Relaxed structures from a DFT study of these cases:
- tetrakis(dimethylamido)hafnium adsorbed on a full inhibitor layer of (diethylamino)trimethylsilane (bound by SiMe3(NEt2) → SiC7H18N* + ½ H2; 2.0 per nm²) on bare W(110)
- the reaction Hf(NMe2)4 → C8H23HfN4* + H* (by C-H scission; Hf(NMe2)4 = tetrakis(dimethylamido)hafnium) at a full inhibitor layer of (diethylamino)trimethylsilane (bound by SiMe3(NEt2) → SiC7H18N* + ½ H2; 2.0 per nm²) on bare W(110)
- the reaction Hf(NMe2)4 → Hf(NMe2)3* + NMe2* (Hf(NMe2)4 = tetrakis(dimethylamido)hafnium) at a full inhibitor layer of (diethylamino)trimethylsilane (bound by SiMe3(NEt2) → SiC7H18N* + ½ H2; 2.0 per nm²) on bare W(110)
- the reaction [C7H18NSi]* + Hf(NMe2)4 → NMe2* + [C7H18NSi]Hf(NMe2)3* (Hf(NMe2)4 = tetrakis(dimethylamido)hafnium) at a full inhibitor layer of (diethylamino)trimethylsilane (bound by SiMe3(NEt2) → SiC7H18N* + ½ H2; 2.0 per nm²) on bare W(110)
- tetrakis(dimethylamido)hafnium adsorbed on a full inhibitor layer of (diethylamino)trimethylsilane (bound by SiMe3(NEt2) → SiC7H18N* + ½ H2; 2.0 per nm²), less one molecule per cell, on bare W(110)
- the reaction Hf(NMe2)4 → C8H23HfN4* + H* (by C-H scission; Hf(NMe2)4 = tetrakis(dimethylamido)hafnium) at a full inhibitor layer of (diethylamino)trimethylsilane (bound by SiMe3(NEt2) → SiC7H18N* + ½ H2; 2.0 per nm²), less one molecule per cell, on bare W(110)

They can include metastable forms and reference structures, such as a clean host or a free molecule. Learned potentials proposed many of the starting structures, and made any amorphous part.

A slab (C22H60HfN6Si2W84), relaxed in r2SCAN+rVV10 with the first 42 atoms held:
175
Lattice="12.9382 0 0 -5.9863 11.47 0 0 0 27.5" pbc="T T F"
W 3.862 0.273 6
W 11.586 0.819 6
W 6.373 1.365 6
W 1.159 1.912 6
W 8.883 2.458 6
W 3.669 3.004 6
W -1.545 3.55 6
W 6.179 4.096 6
W 0.965 4.643 6
W 8.69 5.189 6
W 3.476 5.735 6
W -1.738 6.281 6
W 5.986 6.827 6
W 0.772 7.374 6
W 8.497 7.92 6
W 3.283 8.466 6
W -1.931 9.012 6
W 5.793 9.558 6
W 0.579 10.104 6
W -4.635 10.651 6
W 3.09 11.197 6
W 0 0 8.235
W 7.724 0.546 8.235
W 2.51 1.092 8.235
W 10.235 1.639 8.235
W 5.021 2.185 8.235
W -0.193 2.731 8.235
W 7.531 3.277 8.235
W 2.317 3.823 8.235
W 10.042 4.37 8.235
W 4.828 4.916 8.235
W -0.386 5.462 8.235
W 7.338 6.008 8.235
W 2.124 6.554 8.235
W -3.09 7.101 8.235
W 4.635 7.647 8.235
W -0.579 8.193 8.235
W 7.145 8.739 8.235
W 1.931 9.285 8.235
W -3.283 9.832 8.235
W 4.441 10.378 8.235
W -0.772 10.924 8.235
W 3.663 3.007 10.426
W 3.087 11.196 10.428
W 3.864 0.275 10.483
W 11.592 0.833 10.49
W 6.36 1.358 10.472
W 1.158 1.915 10.474
W 8.889 2.471 10.499
W -1.545 3.55 10.485
W 6.176 4.09 10.471
W 0.952 4.632 10.48
W 8.69 5.178 10.481
W 3.487 5.752 10.476
W -1.745 6.26 10.486
W 5.995 6.836 10.482
W 0.773 7.374 10.467
W 8.507 7.909 10.454
W 3.289 8.473 10.479
W -1.919 9.021 10.478
W 5.791 9.542 10.477
W 0.578 10.111 10.485
W -4.64 10.641 10.464
W 0.029 0.007 12.642
W 7.682 0.533 12.594
W 2.509 1.051 12.6
W 5.048 2.158 12.649
W 2.361 3.865 12.609
W 4.847 4.943 12.609
W -0.344 5.446 12.647
W 7.316 6.027 12.607
W 2.16 6.63 12.61
W -3.094 7.119 12.597
W -0.547 8.174 12.623
W 1.937 9.31 12.637
W -3.29 9.836 12.609
W 4.427 10.371 12.589
W 10.226 1.688 12.662
W 7.505 3.305 12.667
W 7.112 8.759 12.658
W -0.191 2.687 12.81
W 9.985 4.37 12.831
W 4.639 7.606 12.821
W -0.822 10.869 12.789
H 3.336 2.398 13.629
C 6.611 1.858 14.334
C 6.106 10.125 14.298
C 0.807 4.074 14.356
H 7.309 0.932 14.492
H 4.984 10.388 14.5
H 1.914 4.142 14.629
H 7.241 2.704 14.727
H 0.402 5.054 14.737
H 6.615 11.037 14.739
H -3.083 6.992 14.813
H 2.496 6.432 14.937
H 9.574 0.764 14.99
N 0.187 2.924 14.963
H -0.328 8.246 15.035
N 9.85 4.857 15.092
H 2.986 0.317 15.217
H 7.717 4.842 15.172
H -1.524 6.255 15.23
H -2.83 10.064 15.17
H 1.928 1.803 15.25
H 6.162 6.055 15.309
N 4.824 7.652 15.32
H 3.649 3.075 15.444
H 4.501 5.573 15.431
C -2.592 6.184 15.414
H 3.162 8.922 15.408
N -1.031 11.138 15.367
Hf 11.153 3.221 15.573
H 7.956 7.145 15.622
H -4.368 8.764 15.748
Si 6.142 8.86 15.677
C -2.469 10.965 15.692
Si 5.509 1.361 15.766
C 1.007 2.049 15.783
C 8.59 4.589 15.793
C 5.227 6.301 15.81
H 0.817 10.225 15.771
C 2.487 6.943 15.915
H 0.459 1.125 15.97
H 8.493 3.518 16.023
C 3.523 8.044 15.952
H -1.76 8.591 16.016
C -0.679 8.697 15.976
C 9.411 0.87 16.073
H 1.494 7.353 16.069
C 7.786 8.097 16.11
C -0.218 10.131 16.119
H 8.422 1.317 16.206
C 4.261 2.67 16.242
H -2.804 6.452 16.456
H 3.358 11.31 16.46
H 4.889 3.487 16.611
N 10.456 1.64 16.696
H 1.253 2.517 16.742
H 8.538 5.141 16.738
H 2.666 6.174 16.668
H 1.016 4.592 16.804
H -0.262 8.101 16.793
H 3.68 8.339 16.996
H 3.63 2.36 17.077
N -1.018 4.244 17.218
H 7.893 7.985 17.194
H -0.23 10.381 17.184
H 4.798 10.364 17.186
H -3.934 10.87 17.249
C -2.845 10.882 17.167
C 5.38 6.157 17.321
C 5.719 9.793 17.252
C 6.398 1.284 17.443
H 6.524 10.512 17.44
H 5.772 5.163 17.549
H 7.162 0.525 17.585
H 6.856 2.258 17.641
C 0.263 4.805 17.56
H -2.471 9.977 17.647
H 3.505 0.27 17.736
H 0.21 5.902 17.667
H 6.085 6.879 17.733
H 4.435 6.266 17.855
C 10.419 1.515 18.139
H 9.979 4.205 18.061
H 5.657 9.137 18.125
H 5.635 1.136 18.215
C -1.965 4.613 18.253
H 10.413 0.461 18.444
H -2.063 5.707 18.353
H 0.635 4.417 18.524
H 9.519 1.972 18.583
H 11.293 1.989 18.585
H -1.651 4.234 19.238

A slab (C14H36N2Si2W84), relaxed in r2SCAN+rVV10 with the first 42 atoms held:
138
Lattice="12.9382 0 0 -5.9863 11.47 0 0 0 25" pbc="T T F"
W 3.862 0.273 6
W 11.586 0.819 6
W 6.373 1.365 6
W 1.159 1.912 6
W 8.883 2.458 6
W 3.669 3.004 6
W -1.545 3.55 6
W 6.179 4.096 6
W 0.965 4.643 6
W 8.69 5.189 6
W 3.476 5.735 6
W -1.738 6.281 6
W 5.986 6.827 6
W 0.772 7.374 6
W 8.497 7.92 6
W 3.283 8.466 6
W -1.931 9.012 6
W 5.793 9.558 6
W 0.579 10.104 6
W -4.635 10.651 6
W 3.09 11.197 6
W 0 0 8.235
W 7.724 0.546 8.235
W 2.51 1.092 8.235
W 10.235 1.639 8.235
W 5.021 2.185 8.235
W -0.193 2.731 8.235
W 7.531 3.277 8.235
W 2.317 3.823 8.235
W 10.042 4.37 8.235
W 4.828 4.916 8.235
W -0.386 5.462 8.235
W 7.338 6.008 8.235
W 2.124 6.554 8.235
W -3.09 7.101 8.235
W 4.635 7.647 8.235
W -0.579 8.193 8.235
W 7.145 8.739 8.235
W 1.931 9.285 8.235
W -3.283 9.832 8.235
W 4.441 10.378 8.235
W -0.772 10.924 8.235
W 3.657 3.009 10.45
W 8.506 7.91 10.45
W 3.086 11.19 10.433
W 3.866 0.278 10.48
W 11.584 0.814 10.481
W 6.36 1.355 10.48
W 1.156 1.906 10.471
W 8.878 2.453 10.482
W -1.545 3.549 10.472
W 6.174 4.087 10.476
W 0.965 4.644 10.469
W 8.686 5.183 10.472
W 3.485 5.752 10.485
W -1.737 6.282 10.471
W 5.989 6.833 10.483
W 0.772 7.374 10.477
W 3.286 8.467 10.486
W -1.92 9.027 10.486
W 5.789 9.542 10.481
W 0.58 10.107 10.487
W -4.641 10.641 10.474
W 7.716 0.527 12.618
W 2.52 1.091 12.618
W 10.247 1.66 12.623
W -0.198 2.727 12.648
W 2.333 3.806 12.607
W 10.04 4.364 12.648
W 4.841 4.906 12.618
W -0.396 5.445 12.624
W 7.329 6.014 12.626
W 2.111 6.55 12.636
W -3.114 7.105 12.607
W -0.576 8.179 12.647
W 1.937 9.29 12.632
W -3.301 9.836 12.615
W 4.431 10.363 12.617
W 0.025 0.022 12.663
W 5.044 2.166 12.66
W 7.538 3.309 12.668
W 7.116 8.75 12.658
W 4.63 7.587 12.803
W -0.824 10.892 12.796
C 6.684 1.897 14.309
C 6.132 10.088 14.302
H 7.443 1.033 14.529
H 5.016 10.352 14.53
H 7.234 2.77 14.778
H 6.65 10.985 14.765
H 2.436 6.367 14.895
H -0.173 8.126 14.906
H -2.85 10.027 15.08
H 2.988 0.29 15.207
H 6.239 5.978 15.225
N -1.016 11.064 15.239
H 4.571 5.475 15.301
N 4.856 7.557 15.28
H 3.228 2.414 15.542
H 3.19 8.813 15.473
H 8.065 7.075 15.617
H 0.832 10.144 15.614
C -2.454 10.907 15.615
Si 5.511 1.299 15.655
C 5.289 6.196 15.718
H -1.732 8.482 15.686
Si 6.17 8.774 15.652
C -0.656 8.601 15.783
H -4.341 8.724 15.773
C 2.515 6.815 15.9
H 4.526 3.47 16.028
C 3.563 7.907 15.96
C -0.198 10.037 15.966
C 7.828 8.021 16.101
C 4.129 2.459 16.152
H 1.542 7.22 16.159
H 2.726 5.979 16.568
H -0.339 8 16.639
H 7.507 0.636 17.046
H 3.746 8.149 17.012
H -0.205 10.272 17.034
H 4.775 10.323 17.068
C -2.756 10.766 17.102
C 6.598 1.224 17.191
H 3.873 2.326 17.208
C 5.426 5.984 17.221
H 7.908 7.911 17.188
C 5.686 9.736 17.198
H -3.837 10.826 17.241
H 6.909 2.248 17.421
H 5.839 4.989 17.399
H 6.497 10.44 17.411
H -2.421 9.811 17.51
H 3.681 0.098 17.689
H 4.473 6.045 17.747
H 6.109 6.704 17.673
H 6.075 0.838 18.069
H 5.566 9.103 18.082
